Relaxed structures from a DFT study of these cases:
- a 2-atom Ta cluster on Si(111), with one H on each top Si atom
- a single Ta adatom on Si(111), with one H on each top Si atom
- a 3-atom Ta cluster on Si(111), with one H on each top Si atom

They can include metastable forms and reference structures, such as a clean host or a free molecule. Learned potentials proposed many of the starting structures, and made any amorphous part.

A slab (H18Si54Ta, net moment 1 μB), relaxed in r2SCAN+rVV10 with the first 27 atoms held:
73
Lattice="11.531 0 0 -5.7655 9.9861 0 0 0 28.5" pbc="T T F"
H 1.922 1.11 2
H 5.766 1.11 2
H 9.609 1.11 2
H 0 4.438 2
H 3.844 4.438 2
H 7.687 4.438 2
H -1.922 7.767 2
H 1.922 7.767 2
H 5.766 7.767 2
Si 1.922 1.11 3.496
Si 5.766 1.11 3.496
Si 9.609 1.11 3.496
Si 0 4.438 3.496
Si 3.844 4.438 3.496
Si 7.687 4.438 3.496
Si -1.922 7.767 3.496
Si 1.922 7.767 3.496
Si 5.766 7.767 3.496
Si 0 0 4.28
Si 3.844 0 4.28
Si 7.687 0 4.28
Si -1.922 3.329 4.28
Si 1.922 3.329 4.28
Si 5.766 3.329 4.28
Si -3.844 6.657 4.28
Si 0 6.657 4.28
Si 3.844 6.657 4.28
Si 3.839 0 6.632
Si 7.686 0.017 6.62
Si 1.918 3.317 6.636
Si 5.763 3.332 6.632
Si 9.601 3.33 6.632
Si -0.005 6.659 6.634
Si 3.841 6.661 6.635
Si 7.684 6.659 6.636
Si 5.763 9.984 6.634
Si -0.015 2.219 7.426
Si 3.846 2.218 7.433
Si 7.679 2.226 7.427
Si -1.928 5.55 7.434
Si 1.915 5.543 7.42
Si 5.759 5.552 7.43
Si -3.849 8.878 7.437
Si 0.008 8.887 7.398
Si 3.827 8.885 7.412
Si -0.027 8.945 9.739
Si 0.003 2.209 9.782
Si 3.824 2.212 9.795
Si 7.67 2.225 9.761
Si 1.911 5.46 9.783
Si -1.944 5.558 9.791
Si 5.766 5.56 9.785
Si -3.849 8.871 9.796
Si 3.863 8.94 9.757
Si 1.913 7.711 10.349
Si 1.909 1.1 10.572
Si -0.044 4.425 10.574
Si 3.864 4.43 10.573
Si 7.671 4.429 10.562
Si -1.909 7.782 10.558
Si 5.741 7.778 10.561
Si 5.705 1.173 10.714
Si 9.638 1.179 10.676
Ta 1.927 9.983 11.567
H 1.897 8.024 11.928
H 1.902 1.114 12.065
H -0.023 4.429 12.067
H 3.841 4.438 12.067
H 7.666 4.432 12.055
H -1.892 7.794 12.052
H 5.726 7.781 12.054
H 7.712 1.341 12.706
H 2.095 9.441 13.238

A slab (H18Si54Ta, net moment 1 μB), relaxed in r2SCAN+rVV10 with the first 27 atoms held:
73
Lattice="11.531 0 0 -5.7655 9.9861 0 0 0 28.5" pbc="T T F"
H 1.922 1.11 2
H 5.766 1.11 2
H 9.609 1.11 2
H 0 4.438 2
H 3.844 4.438 2
H 7.687 4.438 2
H -1.922 7.767 2
H 1.922 7.767 2
H 5.766 7.767 2
Si 1.922 1.11 3.496
Si 5.766 1.11 3.496
Si 9.609 1.11 3.496
Si 0 4.438 3.496
Si 3.844 4.438 3.496
Si 7.687 4.438 3.496
Si -1.922 7.767 3.496
Si 1.922 7.767 3.496
Si 5.766 7.767 3.496
Si 0 0 4.28
Si 3.844 0 4.28
Si 7.687 0 4.28
Si -1.922 3.329 4.28
Si 1.922 3.329 4.28
Si 5.766 3.329 4.28
Si -3.844 6.657 4.28
Si 0 6.657 4.28
Si 3.844 6.657 4.28
Si 7.687 0 6.627
Si 1.922 3.333 6.63
Si 5.77 3.329 6.629
Si 9.6 3.334 6.638
Si -3.842 6.654 6.629
Si 0 6.658 6.627
Si 3.846 6.656 6.631
Si -1.92 9.985 6.613
Si 5.762 9.984 6.63
Si -0.004 2.222 7.406
Si 3.845 2.213 7.392
Si 7.681 2.213 7.432
Si 1.922 5.55 7.417
Si 5.768 5.546 7.423
Si -1.919 5.557 7.432
Si -3.838 8.879 7.392
Si -0.006 8.88 7.39
Si 3.842 8.876 7.417
Si 3.913 2.216 9.724
Si -3.808 8.819 9.724
Si -0.029 8.894 9.716
Si 7.702 2.224 9.797
Si -0.065 2.256 9.762
Si -1.919 5.532 9.797
Si 5.766 5.547 9.777
Si 1.935 5.556 9.768
Si 3.843 8.861 9.768
Si 1.899 1.123 10.318
Si 3.849 4.421 10.53
Si 1.892 7.784 10.519
Si 5.782 7.771 10.53
Si 9.603 1.083 10.553
Si 7.681 4.442 10.563
Si 0.02 4.457 10.553
Si 5.852 1.109 10.67
Si -1.878 7.693 10.668
Ta 3.799 0.025 11.537
H 2.099 1.01 11.9
H 9.626 1.097 12.046
H 0.019 4.43 12.046
H 3.849 4.398 12.023
H 1.883 7.79 12.013
H 5.802 7.782 12.023
H 7.679 4.443 12.056
H 3.98 1.084 12.937
H -2.81 9.317 12.923

A slab (H18Si54Ta, net moment 1 μB), relaxed in PBEsol with the first 27 atoms held:
73
Lattice="11.531 0 0 -5.7655 9.9861 0 0 0 28.5" pbc="T T F"
H 1.922 1.11 2
H 5.766 1.11 2
H 9.609 1.11 2
H 0 4.438 2
H 3.844 4.438 2
H 7.687 4.438 2
H -1.922 7.767 2
H 1.922 7.767 2
H 5.766 7.767 2
Si 1.922 1.11 3.496
Si 5.766 1.11 3.496
Si 9.609 1.11 3.496
Si 0 4.438 3.496
Si 3.844 4.438 3.496
Si 7.687 4.438 3.496
Si -1.922 7.767 3.496
Si 1.922 7.767 3.496
Si 5.766 7.767 3.496
Si 0 0 4.28
Si 3.844 0 4.28
Si 7.687 0 4.28
Si -1.922 3.329 4.28
Si 1.922 3.329 4.28
Si 5.766 3.329 4.28
Si -3.844 6.657 4.28
Si 0 6.657 4.28
Si 3.844 6.657 4.28
Si 1.924 3.333 6.629
Si 5.77 3.329 6.625
Si 9.602 3.333 6.635
Si -3.841 6.653 6.625
Si 0.003 6.657 6.624
Si 3.847 6.655 6.629
Si -1.917 9.984 6.611
Si 1.923 9.984 6.624
Si 5.763 9.982 6.629
Si -0.002 2.221 7.399
Si 3.846 2.212 7.387
Si 7.681 2.212 7.421
Si 1.923 5.549 7.412
Si 5.769 5.546 7.418
Si -1.918 5.557 7.421
Si -3.836 8.878 7.385
Si -0.004 8.879 7.385
Si 3.843 8.875 7.412
Si 3.922 2.208 9.716
Si -3.795 8.815 9.713
Si -0.033 8.895 9.709
Si 7.704 2.225 9.781
Si -0.081 2.267 9.753
Si -1.918 5.53 9.781
Si 5.767 5.547 9.771
Si 1.94 5.557 9.76
Si 3.845 8.857 9.76
Si 1.888 1.128 10.262
Si 9.596 1.077 10.542
Si 3.85 4.414 10.52
Si 7.681 4.442 10.549
Si 0.022 4.466 10.543
Si 1.889 7.786 10.511
Si 5.79 7.774 10.519
Si 5.87 1.111 10.685
Si -1.873 7.676 10.684
Ta 3.79 0.031 11.454
H 2.142 0.977 11.869
H 9.618 1.099 12.047
H 0.014 4.436 12.047
H 3.848 4.391 12.024
H 1.885 7.789 12.017
H 5.811 7.789 12.024
H 7.685 4.438 12.055
H 3.907 1.149 12.824
H -2.86 9.363 12.843

A slab (H18Si54Ta, net moment 1 μB), relaxed in rev-vdW-DF2 with the first 27 atoms held:
73
Lattice="11.531 0 0 -5.7655 9.9861 0 0 0 28.5" pbc="T T F"
H 1.922 1.11 2
H 5.766 1.11 2
H 9.609 1.11 2
H 0 4.438 2
H 3.844 4.438 2
H 7.687 4.438 2
H -1.922 7.767 2
H 1.922 7.767 2
H 5.766 7.767 2
Si 1.922 1.11 3.496
Si 5.766 1.11 3.496
Si 9.609 1.11 3.496
Si 0 4.438 3.496
Si 3.844 4.438 3.496
Si 7.687 4.438 3.496
Si -1.922 7.767 3.496
Si 1.922 7.767 3.496
Si 5.766 7.767 3.496
Si 0 0 4.28
Si 3.844 0 4.28
Si 7.687 0 4.28
Si -1.922 3.329 4.28
Si 1.922 3.329 4.28
Si 5.766 3.329 4.28
Si -3.844 6.657 4.28
Si 0 6.657 4.28
Si 3.844 6.657 4.28
Si 1.923 3.333 6.639
Si 5.77 3.329 6.637
Si 9.6 3.334 6.645
Si -3.841 6.654 6.637
Si 0.001 6.659 6.636
Si 3.846 6.656 6.64
Si -1.919 9.984 6.621
Si 1.921 9.984 6.636
Si 5.763 9.983 6.639
Si -0.005 2.222 7.42
Si 3.846 2.212 7.41
Si 7.682 2.212 7.446
Si 1.922 5.55 7.434
Si 5.768 5.546 7.441
Si -1.918 5.556 7.446
Si -3.836 8.878 7.409
Si -0.007 8.881 7.411
Si 3.842 8.875 7.434
Si -3.798 8.81 9.749
Si -0.035 8.897 9.746
Si 3.924 2.212 9.75
Si 7.704 2.224 9.817
Si -0.075 2.263 9.782
Si -1.918 5.53 9.817
Si 5.766 5.547 9.803
Si 1.936 5.557 9.793
Si 3.843 8.859 9.793
Si 1.895 1.125 10.319
Si 9.601 1.08 10.586
Si 3.848 4.419 10.564
Si 7.681 4.442 10.594
Si 0.022 4.461 10.586
Si 1.888 7.786 10.554
Si 5.784 7.772 10.564
Si 5.867 1.111 10.731
Si -1.873 7.679 10.729
Ta 3.791 0.029 11.564
H 2.09 1.011 11.918
H 9.625 1.099 12.089
H 0.017 4.43 12.089
H 3.846 4.398 12.067
H 7.683 4.44 12.098
H 1.883 7.79 12.058
H 5.802 7.785 12.067
H 3.957 1.135 12.949
H -2.843 9.318 12.953

A slab (H18Si54Ta2), relaxed in r2SCAN+rVV10 with the first 27 atoms held:
74
Lattice="11.531 0 0 -5.7655 9.9861 0 0 0 28.5" pbc="T T F"
H 1.922 1.11 2
H 5.766 1.11 2
H 9.609 1.11 2
H 0 4.438 2
H 3.844 4.438 2
H 7.687 4.438 2
H -1.922 7.767 2
H 1.922 7.767 2
H 5.766 7.767 2
Si 1.922 1.11 3.496
Si 5.766 1.11 3.496
Si 9.609 1.11 3.496
Si 0 4.438 3.496
Si 3.844 4.438 3.496
Si 7.687 4.438 3.496
Si -1.922 7.767 3.496
Si 1.922 7.767 3.496
Si 5.766 7.767 3.496
Si 0 0 4.28
Si 3.844 0 4.28
Si 7.687 0 4.28
Si -1.922 3.329 4.28
Si 1.922 3.329 4.28
Si 5.766 3.329 4.28
Si -3.844 6.657 4.28
Si 0 6.657 4.28
Si 3.844 6.657 4.28
Si -0.003 0.008 6.632
Si 1.903 3.309 6.638
Si 5.767 3.327 6.632
Si 9.6 3.325 6.641
Si -0.034 6.649 6.631
Si -3.843 6.655 6.635
Si 3.842 6.663 6.612
Si -1.91 9.983 6.649
Si 1.923 9.984 6.631
Si 3.839 2.231 7.431
Si 7.677 2.213 7.446
Si 1.911 5.555 7.355
Si 5.75 5.552 7.396
Si -3.849 8.879 7.419
Si 0.017 8.857 7.443
Si 3.842 8.87 7.4
Si -0.019 2.217 7.457
Si -1.941 5.537 7.461
Si 5.666 5.481 9.728
Si 1.891 5.581 9.674
Si 3.738 8.821 9.709
Si 3.827 2.154 9.792
Si 7.686 2.219 9.812
Si -0.031 2.277 9.819
Si -1.911 5.531 9.827
Si -0.027 8.831 9.812
Si -3.788 8.912 9.778
Si 5.767 7.834 10.271
Si 9.601 1.049 10.535
Si 1.865 1.116 10.572
Si 5.779 1.084 10.582
Si 7.634 4.46 10.559
Si -1.951 7.751 10.582
Si 3.672 4.296 10.737
Si -0.007 4.461 10.766
Si 1.406 7.479 11.099
Ta 3.753 6.688 11.333
H 2.218 3.698 11.852
H 5.464 7.675 11.88
H 9.589 1.016 12.031
H 1.905 1.066 12.065
H 5.742 1.091 12.076
H 7.596 4.475 12.054
H -1.978 7.801 12.074
Ta 1.738 5.346 12.457
H 3.287 6.466 13.095
H 1.527 5.465 14.23

A slab (H18Si54Ta2), relaxed in r2SCAN+rVV10 with the first 27 atoms held:
74
Lattice="11.531 0 0 -5.7655 9.9861 0 0 0 28.5" pbc="T T F"
H 1.922 1.11 2
H 5.766 1.11 2
H 9.609 1.11 2
H 0 4.438 2
H 3.844 4.438 2
H 7.687 4.438 2
H -1.922 7.767 2
H 1.922 7.767 2
H 5.766 7.767 2
Si 1.922 1.11 3.496
Si 5.766 1.11 3.496
Si 9.609 1.11 3.496
Si 0 4.438 3.496
Si 3.844 4.438 3.496
Si 7.687 4.438 3.496
Si -1.922 7.767 3.496
Si 1.922 7.767 3.496
Si 5.766 7.767 3.496
Si 0 0 4.28
Si 3.844 0 4.28
Si 7.687 0 4.28
Si -1.922 3.329 4.28
Si 1.922 3.329 4.28
Si 5.766 3.329 4.28
Si -3.844 6.657 4.28
Si 0 6.657 4.28
Si 3.844 6.657 4.28
Si 3.851 0.009 6.63
Si 11.512 0.022 6.638
Si 1.908 3.33 6.643
Si 5.768 3.303 6.642
Si 9.603 3.316 6.623
Si 0.027 6.678 6.61
Si 7.655 6.692 6.623
Si 1.931 9.976 6.64
Si 3.806 6.641 6.654
Si -1.925 5.577 7.26
Si 3.83 2.224 7.445
Si 7.69 2.203 7.448
Si 5.748 5.535 7.402
Si -3.856 8.914 7.404
Si -0.001 8.884 7.432
Si -0.013 2.235 7.465
Si 1.885 5.531 7.494
Si 3.851 8.86 7.453
Si -1.819 5.532 9.534
Si -3.797 8.894 9.749
Si 3.834 2.195 9.807
Si 7.701 2.18 9.81
Si -0.042 2.3 9.831
Si 5.724 5.477 9.765
Si -0.012 8.839 9.787
Si 3.838 8.836 9.827
Si 1.773 5.49 9.875
Si 7.784 4.453 10.412
Si 5.832 7.723 10.463
Si 1.872 1.127 10.556
Si 5.754 1.087 10.579
Si 9.626 1.081 10.576
Si 3.756 4.414 10.59
Si -1.936 7.738 10.569
Si 1.902 7.728 10.577
Si -0.169 4.449 10.835
H 5.812 7.575 12.047
H 1.896 1.085 12.052
H 5.738 1.069 12.073
H 9.598 1.087 12.072
H 3.74 4.411 12.084
Ta -2.324 5.775 12.102
H 1.89 7.78 12.074
Ta 6.759 5.771 12.348
H 6.255 4.096 12.649
H -3.466 6.972 13.051
H 8.052 5.03 13.532

A slab (H18Si54Ta2), relaxed in r2SCAN+rVV10 with the first 27 atoms held:
74
Lattice="11.531 0 0 -5.7655 9.9861 0 0 0 28.5" pbc="T T F"
H 1.922 1.11 2
H 5.766 1.11 2
H 9.609 1.11 2
H 0 4.438 2
H 3.844 4.438 2
H 7.687 4.438 2
H -1.922 7.767 2
H 1.922 7.767 2
H 5.766 7.767 2
Si 1.922 1.11 3.496
Si 5.766 1.11 3.496
Si 9.609 1.11 3.496
Si 0 4.438 3.496
Si 3.844 4.438 3.496
Si 7.687 4.438 3.496
Si -1.922 7.767 3.496
Si 1.922 7.767 3.496
Si 5.766 7.767 3.496
Si 0 0 4.28
Si 3.844 0 4.28
Si 7.687 0 4.28
Si -1.922 3.329 4.28
Si 1.922 3.329 4.28
Si 5.766 3.329 4.28
Si -3.844 6.657 4.28
Si 0 6.657 4.28
Si 3.844 6.657 4.28
Si 11.526 0.004 6.627
Si 1.907 3.304 6.632
Si 5.77 3.324 6.625
Si 9.605 3.324 6.636
Si -0.027 6.645 6.628
Si -3.839 6.652 6.63
Si 3.844 6.665 6.61
Si -1.912 9.974 6.644
Si 1.917 9.983 6.623
Si -0.014 2.212 7.448
Si 3.846 2.223 7.416
Si 7.682 2.212 7.429
Si -1.935 5.535 7.45
Si 1.92 5.543 7.351
Si 5.752 5.549 7.382
Si -3.85 8.874 7.415
Si 0.018 8.852 7.433
Si 3.84 8.875 7.387
Si 5.689 5.521 9.708
Si 1.918 5.559 9.667
Si 3.779 8.86 9.691
Si 3.843 2.159 9.774
Si 7.689 2.224 9.787
Si -0.024 2.272 9.805
Si -1.903 5.531 9.808
Si -0.009 8.827 9.796
Si -3.766 8.912 9.774
Si 5.786 7.855 10.253
Si 9.608 1.07 10.518
Si 7.641 4.464 10.533
Si 1.883 1.125 10.557
Si 5.794 1.078 10.558
Si -1.928 7.746 10.562
Si -0.005 4.455 10.743
Si 3.702 4.283 10.765
Si 1.418 7.469 11.075
Ta 3.758 6.694 11.287
H 2.227 3.657 11.811
H 5.478 7.638 11.852
H 9.593 1.036 12.013
H 1.93 1.071 12.049
H 7.601 4.47 12.028
H 5.765 1.089 12.052
H -1.946 7.788 12.055
Ta 1.752 5.313 12.413
H 3.333 6.423 13.048
H 1.544 5.424 14.187

A slab (H18Si54Ta2, net moment 2 μB), relaxed in r2SCAN+rVV10 with the first 27 atoms held:
74
Lattice="11.531 0 0 -5.7655 9.9861 0 0 0 28.5" pbc="T T F"
H 1.922 1.11 2
H 5.766 1.11 2
H 9.609 1.11 2
H 0 4.438 2
H 3.844 4.438 2
H 7.687 4.438 2
H -1.922 7.767 2
H 1.922 7.767 2
H 5.766 7.767 2
Si 1.922 1.11 3.496
Si 5.766 1.11 3.496
Si 9.609 1.11 3.496
Si 0 4.438 3.496
Si 3.844 4.438 3.496
Si 7.687 4.438 3.496
Si -1.922 7.767 3.496
Si 1.922 7.767 3.496
Si 5.766 7.767 3.496
Si 0 0 4.28
Si 3.844 0 4.28
Si 7.687 0 4.28
Si -1.922 3.329 4.28
Si 1.922 3.329 4.28
Si 5.766 3.329 4.28
Si -3.844 6.657 4.28
Si 0 6.657 4.28
Si 3.844 6.657 4.28
Si -1.895 3.317 6.64
Si 1.889 3.328 6.635
Si 5.765 3.38 6.603
Si 0.007 6.621 6.622
Si -3.841 6.667 6.643
Si 3.839 6.683 6.645
Si -1.921 9.948 6.614
Si 1.925 9.952 6.614
Si -0.008 0.013 6.651
Si 3.857 2.212 7.263
Si 7.664 2.21 7.286
Si -1.926 5.538 7.427
Si 1.938 5.54 7.436
Si 5.761 5.58 7.442
Si 0.003 8.837 7.374
Si -3.85 8.889 7.441
Si 0.002 2.205 7.529
Si 3.844 8.898 7.481
Si 3.826 2.328 9.542
Si 7.792 2.189 9.578
Si 0.009 8.82 9.707
Si -1.896 5.548 9.789
Si 1.954 5.538 9.794
Si 5.725 5.578 9.804
Si -3.826 8.918 9.808
Si -0.078 2.213 9.941
Si 3.812 9 9.857
Si 5.775 1.059 10.382
Si 7.683 4.389 10.352
Si 2.015 1.194 10.501
Si -1.918 7.776 10.539
Si 1.936 7.771 10.545
Si 0.025 4.464 10.581
Si 5.749 7.829 10.559
Si 3.847 4.439 10.655
Si 9.487 1.185 10.842
H 2.503 1.243 12.016
H 7.734 4.08 11.953
H -1.866 7.794 12.033
H 1.849 7.775 12.037
Ta 4.412 2.353 12.051
H 0.007 4.541 12.075
H 5.785 7.802 12.055
Ta 7.101 2.211 12.158
H 5.786 3.519 12.579
H 5.683 1.636 13.291
H 7.665 1.028 13.351

A slab (H18Si54Ta2), relaxed in PBEsol with the first 27 atoms held:
74
Lattice="11.531 0 0 -5.7655 9.9861 0 0 0 28.5" pbc="T T F"
H 1.922 1.11 2
H 5.766 1.11 2
H 9.609 1.11 2
H 0 4.438 2
H 3.844 4.438 2
H 7.687 4.438 2
H -1.922 7.767 2
H 1.922 7.767 2
H 5.766 7.767 2
Si 1.922 1.11 3.496
Si 5.766 1.11 3.496
Si 9.609 1.11 3.496
Si 0 4.438 3.496
Si 3.844 4.438 3.496
Si 7.687 4.438 3.496
Si -1.922 7.767 3.496
Si 1.922 7.767 3.496
Si 5.766 7.767 3.496
Si 0 0 4.28
Si 3.844 0 4.28
Si 7.687 0 4.28
Si -1.922 3.329 4.28
Si 1.922 3.329 4.28
Si 5.766 3.329 4.28
Si -3.844 6.657 4.28
Si 0 6.657 4.28
Si 3.844 6.657 4.28
Si 11.526 0.003 6.627
Si 1.906 3.301 6.629
Si 5.773 3.324 6.621
Si 9.604 3.323 6.633
Si -0.03 6.643 6.624
Si -3.839 6.652 6.631
Si 3.846 6.667 6.608
Si -1.912 9.971 6.641
Si 1.921 9.982 6.618
Si 1.92 5.543 7.337
Si -0.016 2.211 7.441
Si 3.848 2.222 7.402
Si 7.682 2.21 7.424
Si -1.935 5.534 7.448
Si 5.751 5.548 7.381
Si -3.851 8.874 7.415
Si 0.022 8.851 7.421
Si 3.841 8.874 7.389
Si 1.925 5.574 9.649
Si 5.671 5.507 9.706
Si 3.705 8.846 9.694
Si 3.848 2.148 9.755
Si 7.693 2.231 9.779
Si -0.027 2.28 9.794
Si -1.897 5.53 9.804
Si 0.005 8.822 9.78
Si -3.764 8.915 9.772
Si 5.762 7.867 10.213
Si 1.879 1.136 10.546
Si 5.802 1.074 10.542
Si 9.606 1.067 10.505
Si 7.639 4.47 10.524
Si -1.917 7.744 10.555
Si 0.002 4.461 10.749
Si 3.688 4.264 10.767
Si 1.418 7.465 11.087
Ta 3.775 6.685 11.261
H 2.183 3.628 11.733
H 5.458 7.627 11.838
H 9.591 1.043 12.012
H 1.934 1.085 12.049
H 5.762 1.083 12.048
H 7.604 4.469 12.03
H -1.928 7.79 12.059
Ta 1.784 5.297 12.39
H 3.313 6.414 13.023
H 1.649 5.403 14.177

A slab (H18Si54Ta2), relaxed in rev-vdW-DF2 with the first 27 atoms held:
74
Lattice="11.531 0 0 -5.7655 9.9861 0 0 0 28.5" pbc="T T F"
H 1.922 1.11 2
H 5.766 1.11 2
H 9.609 1.11 2
H 0 4.438 2
H 3.844 4.438 2
H 7.687 4.438 2
H -1.922 7.767 2
H 1.922 7.767 2
H 5.766 7.767 2
Si 1.922 1.11 3.496
Si 5.766 1.11 3.496
Si 9.609 1.11 3.496
Si 0 4.438 3.496
Si 3.844 4.438 3.496
Si 7.687 4.438 3.496
Si -1.922 7.767 3.496
Si 1.922 7.767 3.496
Si 5.766 7.767 3.496
Si 0 0 4.28
Si 3.844 0 4.28
Si 7.687 0 4.28
Si -1.922 3.329 4.28
Si 1.922 3.329 4.28
Si 5.766 3.329 4.28
Si -3.844 6.657 4.28
Si 0 6.657 4.28
Si 3.844 6.657 4.28
Si 11.525 0.005 6.636
Si 1.905 3.306 6.643
Si 5.771 3.325 6.634
Si 9.604 3.324 6.645
Si -0.028 6.644 6.637
Si -3.838 6.652 6.64
Si 3.843 6.665 6.618
Si 1.919 9.984 6.631
Si -1.909 9.975 6.652
Si 3.845 2.225 7.43
Si 7.682 2.212 7.447
Si 1.921 5.546 7.375
Si 5.751 5.55 7.398
Si -3.848 8.876 7.426
Si 0.021 8.852 7.447
Si 3.84 8.874 7.404
Si -0.016 2.212 7.465
Si -1.934 5.535 7.469
Si 5.68 5.513 9.732
Si 1.913 5.568 9.703
Si 3.729 8.841 9.718
Si 3.84 2.153 9.795
Si 7.69 2.226 9.813
Si -0.029 2.276 9.828
Si -1.898 5.53 9.836
Si 0.003 8.82 9.818
Si -3.762 8.918 9.789
Si 5.778 7.862 10.261
Si 9.606 1.06 10.545
Si 1.877 1.129 10.588
Si 5.795 1.074 10.588
Si 7.64 4.468 10.565
Si -1.926 7.748 10.592
Si 3.699 4.272 10.819
Si -0.01 4.451 10.801
Si 1.406 7.475 11.161
Ta 3.763 6.691 11.335
H 2.216 3.632 11.863
H 5.484 7.659 11.879
H 9.593 1.028 12.052
H 1.926 1.06 12.09
H 5.76 1.086 12.092
H 7.6 4.475 12.07
H -1.955 7.797 12.095
Ta 1.757 5.302 12.48
H 3.333 6.411 13.108
H 1.539 5.434 14.264

A slab (H18Si54Ta3, net moment 1 μB), relaxed in r2SCAN+rVV10 with the first 27 atoms held:
75
Lattice="11.531 0 0 -5.7655 9.9861 0 0 0 28.5" pbc="T T F"
H 1.922 1.11 2
H 5.766 1.11 2
H 9.609 1.11 2
H 0 4.438 2
H 3.844 4.438 2
H 7.687 4.438 2
H -1.922 7.767 2
H 1.922 7.767 2
H 5.766 7.767 2
Si 1.922 1.11 3.496
Si 5.766 1.11 3.496
Si 9.609 1.11 3.496
Si 0 4.438 3.496
Si 3.844 4.438 3.496
Si 7.687 4.438 3.496
Si -1.922 7.767 3.496
Si 1.922 7.767 3.496
Si 5.766 7.767 3.496
Si 0 0 4.28
Si 3.844 0 4.28
Si 7.687 0 4.28
Si -1.922 3.329 4.28
Si 1.922 3.329 4.28
Si 5.766 3.329 4.28
Si -3.844 6.657 4.28
Si 0 6.657 4.28
Si 3.844 6.657 4.28
Si 3.85 0.011 6.634
Si 7.683 0.002 6.626
Si 11.515 0.011 6.635
Si 1.918 3.331 6.648
Si 5.759 3.317 6.635
Si 9.607 3.319 6.635
Si 0.007 6.664 6.635
Si 3.826 6.665 6.635
Si 7.682 6.66 6.623
Si 7.68 2.215 7.429
Si -1.923 5.549 7.379
Si 5.752 5.546 7.377
Si -3.849 8.889 7.376
Si 0 8.884 7.429
Si 3.831 8.884 7.432
Si -0.003 2.226 7.459
Si 3.833 2.225 7.463
Si 1.914 5.547 7.459
Si -1.952 5.565 9.724
Si 5.787 5.576 9.721
Si -3.859 8.843 9.719
Si -0.018 2.219 9.832
Si 3.839 2.221 9.841
Si 7.68 2.231 9.782
Si 1.913 5.563 9.832
Si -0.014 8.876 9.782
Si 3.83 8.884 9.787
Si 1.901 1.062 10.552
Si 5.766 1.109 10.575
Si 9.582 1.111 10.575
Si 7.677 4.425 10.589
Si -0.045 4.464 10.555
Si 3.873 4.479 10.553
Si -1.917 7.782 10.585
Si 1.907 7.789 10.575
Si 5.733 7.786 10.597
H 1.886 0.925 12.066
H 5.779 1.101 12.071
H 9.565 1.105 12.07
H -0.161 4.531 12.068
H 3.983 4.56 12.066
H 1.904 7.807 12.07
Ta -2.613 5.948 12.365
Ta 6.447 5.952 12.378
Ta -3.852 8.088 12.378
H 7.692 5.047 13.605
H -2.442 7.463 13.602
H 6.305 7.457 13.626

A slab (H18Si54Ta3, net moment 1 μB), relaxed in r2SCAN+rVV10 with the first 27 atoms held:
75
Lattice="11.531 0 0 -5.7655 9.9861 0 0 0 28.5" pbc="T T F"
H 1.922 1.11 2
H 5.766 1.11 2
H 9.609 1.11 2
H 0 4.438 2
H 3.844 4.438 2
H 7.687 4.438 2
H -1.922 7.767 2
H 1.922 7.767 2
H 5.766 7.767 2
Si 1.922 1.11 3.496
Si 5.766 1.11 3.496
Si 9.609 1.11 3.496
Si 0 4.438 3.496
Si 3.844 4.438 3.496
Si 7.687 4.438 3.496
Si -1.922 7.767 3.496
Si 1.922 7.767 3.496
Si 5.766 7.767 3.496
Si 0 0 4.28
Si 3.844 0 4.28
Si 7.687 0 4.28
Si -1.922 3.329 4.28
Si 1.922 3.329 4.28
Si 5.766 3.329 4.28
Si -3.844 6.657 4.28
Si 0 6.657 4.28
Si 3.844 6.657 4.28
Si 1.953 3.331 6.626
Si 5.723 3.328 6.636
Si 9.601 3.339 6.61
Si 3.854 6.648 6.607
Si -3.857 6.691 6.642
Si 0.016 6.676 6.636
Si 1.914 9.959 6.629
Si 5.779 9.958 6.624
Si 3.831 0.009 6.653
Si 0 2.218 7.297
Si 7.676 2.219 7.32
Si 5.77 5.547 7.412
Si -1.925 5.558 7.364
Si 1.938 5.553 7.394
Si 3.847 8.856 7.387
Si 3.832 2.206 7.515
Si -3.837 8.895 7.51
Si -0.017 8.887 7.462
Si 0.1 2.169 9.591
Si 7.655 2.209 9.637
Si -1.919 5.569 9.697
Si 1.972 5.567 9.733
Si 3.854 8.833 9.724
Si 5.767 5.55 9.76
Si -0.001 8.886 9.837
Si 3.73 2.196 9.909
Si -3.877 9.001 9.901
Si 9.633 1.062 10.407
Si 0.078 4.423 10.452
Si 1.931 7.768 10.541
Si 5.772 1.152 10.555
Si 3.859 4.445 10.557
Si 7.658 4.436 10.565
Si -1.951 7.769 10.563
Si 5.772 7.762 10.553
Si 1.792 1.194 10.925
H 3.84 4.539 12.049
H 1.98 7.746 12.034
H 5.68 7.735 12.044
H 6.07 1.26 12.05
Ta -0.511 2.478 12.089
H -1.897 7.583 12.067
Ta 8.351 2.474 12.2
Ta -1.835 4.686 12.186
H 9.768 1.715 13.298
H -0.511 3.932 13.387
H 8.494 3.951 13.455
H 7.702 2.036 13.795
